Relaxed structures from a DFT study of interstitial W at the Lomer edge dislocation in Si (Fd-3m)

They can include metastable forms and reference structures, such as a clean host or a free molecule. Learned potentials proposed many of the starting structures, and made any amorphous part.

The defect in the dipole's cell (Si560W, charge +1, net moment 0.6 μB), relaxed in r2SCAN:
561
Lattice="19.118 -19.3038 -1.9265 19.1181 19.3038 1.9234 0 0 15.3992" pbc="T T T"
Si 29.315 -4.548 -0.057
Si 19.201 -17.249 -0.002
Si 21.216 -15.866 -0.002
Si 17.391 -15.843 -0.002
Si 15.894 -11.682 -0.002
Si 19.628 -11.739 -0.002
Si 23.466 -11.733 -0.003
Si 12.126 -11.559 -0.002
Si 25.45 -10.372 -0.013
Si 10.196 -10.292 -0.001
Si 14.051 -10.294 -0.002
Si 17.783 -10.319 -0.002
Si 21.55 -10.343 -0.003
Si 8.271 -6.472 -0.001
Si 12.111 -6.472 -0.001
Si 15.821 -6.308 -0.002
Si 19.526 -6.191 -0.003
Si 23.392 -6.158 -0.006
Si 27.319 -6.015 -0.032
Si 31.304 -6.016 -0.035
Si 10.192 -5.236 0
Si 6.489 -5.021 0
Si 13.895 -5.02 -0.001
Si 17.575 -4.812 -0.002
Si 21.39 -4.801 -0.005
Si 25.276 -4.725 0.007
Si 33.35 -4.729 0.008
Si 9 -1.242 -0.001
Si 11.381 -1.242 0
Si 5.411 -0.763 0
Si 14.97 -0.762 -0.002
Si 1.543 -0.708 -0.001
Si 18.842 -0.707 -0.002
Si 22.717 -0.665 -0.005
Si 35.909 -0.665 -0.006
Si 26.664 -0.551 0.002
Si 31.965 -0.552 0.002
Si 18.851 -18.592 1.924
Si 17.581 -14.487 1.923
Si 21.396 -14.495 1.923
Si 19.531 -13.107 1.923
Si 23.396 -13.134 1.922
Si 15.827 -12.995 1.923
Si 10.192 -9.013 1.924
Si 14.048 -9.01 1.923
Si 17.781 -8.983 1.922
Si 21.548 -8.952 1.922
Si 25.42 -8.947 1.921
Si 29.312 -8.923 1.923
Si 8.262 -7.746 1.925
Si 12.126 -7.746 1.924
Si 15.893 -7.621 1.923
Si 19.625 -7.559 1.922
Si 23.458 -7.553 1.922
Si 27.32 -7.487 1.923
W 29.312 -6.008 1.923
Si 10.19 -3.991 1.924
Si 6.582 -3.72 1.925
Si 13.798 -3.72 1.923
Si 17.38 -3.456 1.922
Si 21.208 -3.433 1.922
Si 25.143 -3.331 1.922
Si 33.484 -3.333 1.922
Si 29.313 -3.09 1.921
Si 8.503 -2.475 1.924
Si 11.878 -2.475 1.925
Si 4.986 -2.096 1.925
Si 15.396 -2.093 1.923
Si 19.194 -2.049 1.923
Si 23.048 -2.013 1.922
Si 35.58 -2.014 1.922
Si 27.051 -1.915 1.922
Si 31.577 -1.915 1.922
Si 7.938 1.898 1.925
Si 12.444 1.898 1.924
Si 3.94 2.024 1.925
Si 16.445 2.023 1.924
Si 20.306 2.052 1.923
Si 24.105 2.095 1.923
Si 34.524 2.097 1.921
Si 27.627 2.473 1.921
Si 31.004 2.473 1.922
Si 10.191 3.115 1.924
Si 6.045 3.347 1.925
Si 14.339 3.346 1.925
Si 18.291 3.436 1.924
Si 22.121 3.458 1.924
Si 25.706 3.718 1.923
Si 32.925 3.719 1.921
Si 29.316 3.989 1.922
Si 8.263 7.492 1.924
Si 12.124 7.492 1.924
Si 16.039 7.569 1.924
Si 19.878 7.561 1.924
Si 23.612 7.62 1.923
Si 27.38 7.745 1.922
Si 14.055 8.931 1.913
Si 10.194 8.95 1.916
Si 17.955 8.957 1.923
Si 21.724 8.983 1.924
Si 25.458 9.009 1.923
Si 23.681 12.994 1.923
Si 16.117 13.143 1.921
Si 19.979 13.109 1.923
Si 18.118 14.501 1.922
Si 21.929 14.489 1.924
Si 19.201 -17.249 3.848
Si 21.216 -15.865 3.847
Si 17.39 -15.843 3.848
Si 15.894 -11.682 3.848
Si 19.629 -11.739 3.847
Si 23.467 -11.732 3.848
Si 12.126 -11.559 3.848
Si 10.196 -10.293 3.849
Si 14.051 -10.294 3.848
Si 17.783 -10.319 3.848
Si 21.55 -10.343 3.847
Si 8.271 -6.472 3.849
Si 12.111 -6.472 3.849
Si 15.821 -6.308 3.848
Si 19.526 -6.191 3.847
Si 23.391 -6.158 3.85
Si 10.192 -5.236 3.85
Si 6.489 -5.021 3.85
Si 13.895 -5.02 3.849
Si 17.575 -4.812 3.847
Si 21.39 -4.801 3.849
Si 25.276 -4.725 3.837
Si 33.351 -4.728 3.837
Si 9 -1.242 3.849
Si 11.381 -1.242 3.85
Si 5.411 -0.763 3.85
Si 14.97 -0.762 3.848
Si 1.543 -0.708 3.85
Si 18.842 -0.707 3.848
Si 22.717 -0.665 3.849
Si 35.909 -0.665 3.849
Si 26.664 -0.551 3.841
Si 31.965 -0.552 3.841
Si 7.544 0.548 3.849
Si 12.837 0.548 3.849
Si 3.604 0.671 3.85
Si 16.781 0.67 3.849
Si 20.658 0.711 3.849
Si 24.532 0.763 3.847
Si 34.099 0.764 3.845
Si 28.125 1.238 3.845
Si 30.507 1.237 3.846
Si 10.192 4.577 3.849
Si 6.172 4.747 3.849
Si 14.213 4.745 3.849
Si 18.11 4.806 3.849
Si 21.926 4.813 3.849
Si 25.61 5.019 3.847
Si 33.018 5.02 3.846
Si 29.314 5.234 3.846
Si 8.234 6.044 3.849
Si 12.151 6.044 3.849
Si 16.108 6.167 3.849
Si 19.976 6.194 3.849
Si 23.683 6.308 3.848
Si 27.395 6.47 3.847
Si 31.236 6.47 3.847
Si 17.959 10.347 3.849
Si 21.724 10.319 3.848
Si 25.455 10.293 3.848
Si 14.087 10.357 3.847
Si 16.049 11.748 3.849
Si 19.881 11.743 3.848
Si 23.613 11.681 3.848
Si 12.186 11.814 3.85
Si 22.12 15.845 3.848
Si 18.298 15.868 3.848
Si 20.311 17.253 3.848
Si 25.45 -10.371 3.857
Si 27.319 -6.016 3.877
Si 31.306 -6.018 3.879
Si 29.314 -4.548 3.901
Si 18.851 -18.592 5.774
Si 17.581 -14.486 5.772
Si 21.395 -14.496 5.772
Si 19.531 -13.106 5.772
Si 23.395 -13.135 5.773
Si 15.826 -12.995 5.773
Si 10.192 -9.013 5.774
Si 14.048 -9.01 5.773
Si 17.782 -8.983 5.772
Si 21.552 -8.952 5.772
Si 25.449 -8.933 5.777
Si 29.312 -8.925 5.782
Si 8.261 -7.746 5.775
Si 12.126 -7.746 5.774
Si 15.894 -7.621 5.773
Si 19.627 -7.559 5.772
Si 23.47 -7.565 5.772
Si 27.379 -7.491 5.77
Si 10.19 -3.991 5.774
Si 6.582 -3.72 5.775
Si 13.798 -3.72 5.773
Si 17.381 -3.456 5.772
Si 21.208 -3.431 5.773
Si 25.153 -3.34 5.77
Si 33.475 -3.342 5.771
Si 29.315 -3.095 5.798
Si 8.503 -2.475 5.774
Si 11.878 -2.475 5.775
Si 4.986 -2.096 5.775
Si 15.397 -2.094 5.773
Si 19.194 -2.049 5.774
Si 23.052 -2.017 5.775
Si 35.576 -2.019 5.774
Si 27.045 -1.894 5.77
Si 31.584 -1.895 5.77
Si 7.938 1.898 5.774
Si 12.444 1.898 5.774
Si 3.94 2.024 5.774
Si 16.445 2.023 5.773
Si 20.306 2.052 5.773
Si 24.106 2.095 5.772
Si 34.523 2.097 5.77
Si 27.627 2.472 5.769
Si 31.004 2.472 5.77
Si 10.191 3.115 5.774
Si 6.045 3.347 5.773
Si 14.339 3.346 5.774
Si 18.291 3.436 5.774
Si 22.121 3.458 5.774
Si 25.707 3.718 5.772
Si 32.925 3.719 5.771
Si 29.316 3.988 5.77
Si 8.263 7.492 5.774
Si 12.124 7.492 5.774
Si 16.038 7.57 5.773
Si 19.878 7.561 5.774
Si 23.612 7.621 5.773
Si 27.38 7.745 5.772
Si 10.193 8.95 5.782
Si 14.055 8.933 5.782
Si 17.955 8.957 5.775
Si 21.724 8.983 5.774
Si 25.458 9.009 5.773
Si 23.681 12.994 5.773
Si 16.117 13.143 5.776
Si 19.979 13.109 5.774
Si 18.118 14.5 5.775
Si 21.929 14.489 5.773
Si 19.201 -17.249 7.698
Si 21.216 -15.866 7.697
Si 17.392 -15.842 7.697
Si 15.894 -11.682 7.698
Si 19.628 -11.74 7.697
Si 23.467 -11.733 7.698
Si 12.126 -11.56 7.698
Si 25.446 -10.371 7.698
Si 10.196 -10.293 7.699
Si 14.051 -10.295 7.698
Si 17.783 -10.319 7.697
Si 21.55 -10.345 7.697
Si 8.27 -6.472 7.699
Si 12.111 -6.471 7.699
Si 15.822 -6.308 7.698
Si 19.528 -6.192 7.697
Si 23.394 -6.165 7.697
Si 27.347 -6.043 7.695
Si 31.28 -6.044 7.695
Si 10.192 -5.236 7.699
Si 6.488 -5.022 7.7
Si 13.896 -5.02 7.699
Si 17.577 -4.812 7.697
Si 21.393 -4.803 7.697
Si 25.288 -4.74 7.694
Si 33.339 -4.742 7.694
Si 29.314 -4.59 7.701
Si 9 -1.242 7.699
Si 11.381 -1.242 7.699
Si 5.411 -0.764 7.699
Si 14.97 -0.762 7.698
Si 1.542 -0.708 7.7
Si 18.842 -0.706 7.698
Si 22.718 -0.666 7.698
Si 35.908 -0.666 7.698
Si 26.662 -0.546 7.698
Si 31.968 -0.547 7.698
Si 7.544 0.548 7.699
Si 12.838 0.548 7.699
Si 3.604 0.671 7.699
Si 16.781 0.671 7.699
Si 20.658 0.712 7.699
Si 24.531 0.765 7.699
Si 34.1 0.766 7.697
Si 28.125 1.24 7.696
Si 30.507 1.24 7.696
Si 10.193 4.575 7.699
Si 6.171 4.745 7.698
Si 14.214 4.743 7.698
Si 18.109 4.806 7.698
Si 21.926 4.814 7.698
Si 25.61 5.019 7.697
Si 33.018 5.02 7.696
Si 29.314 5.233 7.696
Si 8.233 6.041 7.698
Si 12.152 6.04 7.698
Si 16.109 6.167 7.699
Si 19.976 6.194 7.699
Si 23.683 6.308 7.698
Si 27.395 6.47 7.697
Si 31.235 6.47 7.696
Si 17.955 10.348 7.699
Si 21.723 10.319 7.699
Si 25.455 10.293 7.698
Si 14.058 10.369 7.704
Si 16.037 11.736 7.698
Si 19.879 11.741 7.699
Si 23.612 11.681 7.698
Si 12.128 11.811 7.697
Si 22.119 15.845 7.698
Si 18.297 15.869 7.699
Si 20.311 17.253 7.698
Si 18.85 -18.592 9.622
Si 17.58 -14.487 9.623
Si 21.395 -14.496 9.622
Si 19.531 -13.107 9.622
Si 23.394 -13.136 9.622
Si 15.826 -12.995 9.623
Si 10.192 -9.013 9.623
Si 14.048 -9.01 9.623
Si 17.782 -8.983 9.622
Si 21.55 -8.954 9.622
Si 25.446 -8.937 9.622
Si 29.312 -8.925 9.622
Si 8.261 -7.746 9.624
Si 12.126 -7.746 9.624
Si 15.893 -7.621 9.623
Si 19.626 -7.56 9.622
Si 23.468 -7.568 9.622
Si 27.371 -7.487 9.622
Si 10.19 -3.991 9.624
Si 6.581 -3.72 9.624
Si 13.799 -3.72 9.623
Si 17.382 -3.456 9.622
Si 21.211 -3.433 9.621
Si 25.163 -3.345 9.621
Si 33.465 -3.347 9.622
Si 29.315 -3.116 9.622
Si 8.502 -2.475 9.624
Si 11.879 -2.475 9.624
Si 4.985 -2.096 9.624
Si 15.397 -2.094 9.623
Si 19.196 -2.049 9.623
Si 23.057 -2.02 9.622
Si 35.57 -2.021 9.621
Si 27.058 -1.899 9.622
Si 31.571 -1.899 9.622
Si 7.938 1.898 9.623
Si 12.445 1.897 9.623
Si 3.94 2.024 9.624
Si 16.445 2.023 9.623
Si 20.304 2.054 9.622
Si 24.104 2.097 9.622
Si 34.525 2.1 9.621
Si 27.627 2.473 9.621
Si 31.004 2.473 9.622
Si 10.191 3.113 9.623
Si 6.044 3.346 9.623
Si 14.34 3.345 9.623
Si 18.29 3.436 9.623
Si 22.12 3.459 9.624
Si 25.706 3.719 9.622
Si 32.925 3.719 9.621
Si 29.316 3.989 9.621
Si 8.256 7.485 9.624
Si 12.131 7.484 9.625
Si 16.038 7.567 9.625
Si 19.878 7.562 9.623
Si 23.612 7.62 9.623
Si 27.38 7.744 9.622
Si 10.194 8.927 9.627
Si 14.06 8.93 9.625
Si 17.955 8.956 9.623
Si 21.724 8.983 9.623
Si 25.458 9.008 9.623
Si 23.68 12.994 9.623
Si 16.113 13.136 9.624
Si 19.977 13.109 9.623
Si 18.114 14.498 9.623
Si 21.928 14.489 9.623
Si 19.2 -17.25 11.547
Si 21.215 -15.866 11.547
Si 17.39 -15.844 11.547
Si 15.894 -11.682 11.547
Si 19.628 -11.739 11.547
Si 23.467 -11.734 11.546
Si 12.126 -11.559 11.547
Si 25.446 -10.371 11.546
Si 10.196 -10.292 11.549
Si 14.051 -10.294 11.548
Si 17.783 -10.319 11.547
Si 21.55 -10.345 11.547
Si 8.27 -6.472 11.549
Si 12.111 -6.471 11.548
Si 15.822 -6.308 11.547
Si 19.528 -6.192 11.546
Si 23.394 -6.165 11.546
Si 27.347 -6.042 11.55
Si 31.281 -6.044 11.55
Si 10.192 -5.236 11.549
Si 6.488 -5.021 11.549
Si 13.896 -5.02 11.548
Si 17.577 -4.812 11.547
Si 21.393 -4.803 11.547
Si 25.287 -4.74 11.549
Si 33.339 -4.742 11.55
Si 29.314 -4.59 11.542
Si 8.999 -1.242 11.549
Si 11.381 -1.242 11.549
Si 5.411 -0.764 11.549
Si 14.97 -0.762 11.547
Si 1.543 -0.708 11.548
Si 18.842 -0.706 11.547
Si 22.718 -0.665 11.545
Si 35.908 -0.667 11.545
Si 26.662 -0.546 11.545
Si 31.968 -0.546 11.545
Si 7.543 0.548 11.549
Si 12.838 0.548 11.549
Si 3.604 0.671 11.549
Si 16.781 0.67 11.548
Si 20.658 0.712 11.546
Si 24.531 0.765 11.546
Si 34.1 0.766 11.545
Si 28.124 1.24 11.546
Si 30.507 1.24 11.547
Si 10.193 4.574 11.548
Si 6.169 4.743 11.549
Si 14.216 4.741 11.549
Si 18.11 4.805 11.549
Si 21.926 4.814 11.548
Si 25.61 5.019 11.547
Si 33.018 5.02 11.546
Si 29.314 5.233 11.547
Si 8.231 6.037 11.549
Si 12.154 6.036 11.548
Si 16.111 6.164 11.549
Si 19.976 6.194 11.549
Si 23.683 6.307 11.548
Si 27.395 6.47 11.547
Si 31.235 6.47 11.546
Si 17.956 10.347 11.548
Si 21.723 10.319 11.548
Si 25.455 10.293 11.547
Si 14.061 10.365 11.548
Si 16.038 11.733 11.548
Si 19.879 11.741 11.548
Si 23.612 11.681 11.548
Si 12.136 11.815 11.549
Si 22.118 15.845 11.548
Si 18.294 15.868 11.548
Si 20.309 17.252 11.548
Si 29.315 -3.094 13.445
Si 18.851 -18.592 13.472
Si 17.58 -14.487 13.472
Si 21.395 -14.496 13.472
Si 19.531 -13.107 13.472
Si 23.394 -13.135 13.471
Si 15.826 -12.995 13.472
Si 10.192 -9.012 13.473
Si 14.048 -9.01 13.472
Si 17.782 -8.983 13.472
Si 21.551 -8.952 13.471
Si 25.449 -8.933 13.467
Si 29.312 -8.925 13.463
Si 8.261 -7.746 13.474
Si 12.126 -7.746 13.474
Si 15.894 -7.621 13.472
Si 19.627 -7.559 13.471
Si 23.47 -7.565 13.472
Si 27.379 -7.491 13.475
Si 10.19 -3.991 13.474
Si 6.582 -3.72 13.474
Si 13.798 -3.72 13.473
Si 17.381 -3.456 13.471
Si 21.208 -3.431 13.47
Si 25.152 -3.339 13.473
Si 33.474 -3.343 13.474
Si 8.502 -2.475 13.474
Si 11.878 -2.474 13.474
Si 4.986 -2.096 13.474
Si 15.397 -2.093 13.473
Si 19.194 -2.048 13.472
Si 23.051 -2.017 13.469
Si 35.575 -2.019 13.469
Si 27.045 -1.894 13.473
Si 31.584 -1.895 13.473
Si 7.938 1.898 13.474
Si 12.445 1.897 13.474
Si 3.939 2.023 13.474
Si 16.445 2.022 13.473
Si 20.306 2.052 13.472
Si 24.106 2.095 13.472
Si 34.523 2.097 13.471
Si 27.627 2.471 13.472
Si 31.004 2.472 13.473
Si 10.191 3.113 13.473
Si 6.044 3.346 13.474
Si 14.34 3.345 13.474
Si 18.291 3.435 13.474
Si 22.121 3.458 13.473
Si 25.707 3.718 13.473
Si 32.925 3.719 13.471
Si 29.316 3.988 13.472
Si 8.256 7.485 13.473
Si 12.131 7.484 13.472
Si 16.038 7.567 13.473
Si 19.878 7.562 13.473
Si 23.612 7.62 13.473
Si 27.38 7.745 13.472
Si 10.194 8.926 13.47
Si 14.06 8.931 13.472
Si 17.955 8.956 13.474
Si 21.724 8.983 13.473
Si 25.458 9.009 13.473
Si 23.68 12.994 13.473
Si 16.113 13.136 13.473
Si 19.977 13.109 13.473
Si 18.113 14.498 13.473
Si 21.928 14.489 13.473
Si 7.544 0.548 15.399
Si 12.838 0.548 15.399
Si 3.604 0.671 15.399
Si 16.781 0.67 15.398
Si 20.658 0.711 15.397
Si 24.532 0.763 15.399
Si 34.099 0.764 15.397
Si 28.125 1.238 15.397
Si 30.507 1.237 15.398
Si 10.193 4.575 15.398
Si 6.171 4.745 15.399
Si 14.215 4.743 15.399
Si 18.11 4.805 15.399
Si 21.927 4.813 15.397
Si 25.61 5.019 15.397
Si 33.018 5.02 15.396
Si 29.314 5.234 15.396
Si 8.233 6.04 15.399
Si 12.152 6.04 15.399
Si 16.109 6.166 15.398
Si 19.976 6.194 15.398
Si 23.683 6.308 15.398
Si 27.395 6.47 15.397
Si 31.236 6.47 15.396
Si 17.955 10.348 15.398
Si 21.723 10.319 15.398
Si 25.455 10.293 15.397
Si 14.058 10.368 15.393
Si 16.037 11.736 15.398
Si 19.879 11.741 15.398
Si 23.612 11.681 15.398
Si 12.128 11.811 15.401
Si 22.119 15.845 15.398
Si 18.297 15.87 15.396
Si 20.311 17.253 15.397
